Trigonal Cs2La2SnPbF12 from first principles

This crystal was derived from CsLaPbF6 (P3; itself a constructed crystal) by rearranging the Cs and Pb atoms into a pattern of space group P3, then replacing 50% of the Pb by Sn in an ordered pattern.

How was it computed?
The geometry is from r2SCAN (VASP, 520 eV cutoff) under symmetry constraints. Single-point runs followed with the hybrid HSE06 (VASP). Values from PBEsol (VASP) follow a separate relaxation.

Computing times, on virtual CPUs of a shared Intel Xeon server
Method | k-points | One run
r2SCAN (VASP) | 4×4×3 | 4.9 min on 8 CPUs
PBEsol (VASP) | 4×4×3 | 4.3 min on 4 CPUs
rSCAN (VASP) | 4×4×3 | 19 min on 2 CPUs
B3LYP (VASP) | 2×2×2 | 3.7 min on 12 CPUs
HSE06 (VASP) | 2×2×2 | 4 min on 12 CPUs
One run is the wall time to compute the 18-atom cell from scratch, at fixed geometry with those k-points, plus any analysis of its bands, orbitals and charges, which differs between methods.

Spin-orbit coupling is left out of the properties listed below, though the crystal holds Pb.

Where are the atoms?
Trigonal, P3 (No. 143), with a = 6.860 Å, c = 7.707 Å
F 3d (0.0579, 0.4062, 0.242), 3d (0.0063, 0.2550, 0.710), 3d (0.6566, 0.0923, 0.490), 3d (0.4475, 0.3297, 0.976)
Cs 1a (0, 0, 0.048), 1b (1/3, 2/3, 0.925)
Sn 1a (0, 0, 0.544)
La 1c (2/3, 1/3, 0.231), 1c (2/3, 1/3, 0.731)
Pb 1b (1/3, 2/3, 0.428)

Sn has 3 F at 2.15 Å; Pb has 6 F at 2.33 to 2.68 Å.

What does the calculation predict?
Property | r2SCAN | HSE06 | PBEsol
Band gap (eV) | 4.71 | 5.48 | 4.17
Formation energy (eV/atom) | −3.489 | n/a | −3.229
Volume per atom (Å³) | 17.45 | n/a | 17.04
Harmonic-mean electron mass (m_e) | 0.900 | n/a | 0.851

In r2SCAN the gap is direct in this ordered cell; the valence edge is mainly F p and Sn s. PBEsol in the program GPAW has no result, as it didn't converge within the allowed steps.

What is known of its stability?
At 0 K, the machine-learned potential PET-MAD-S 1.6 finds no imaginary vibration in a supercell of 72 atoms.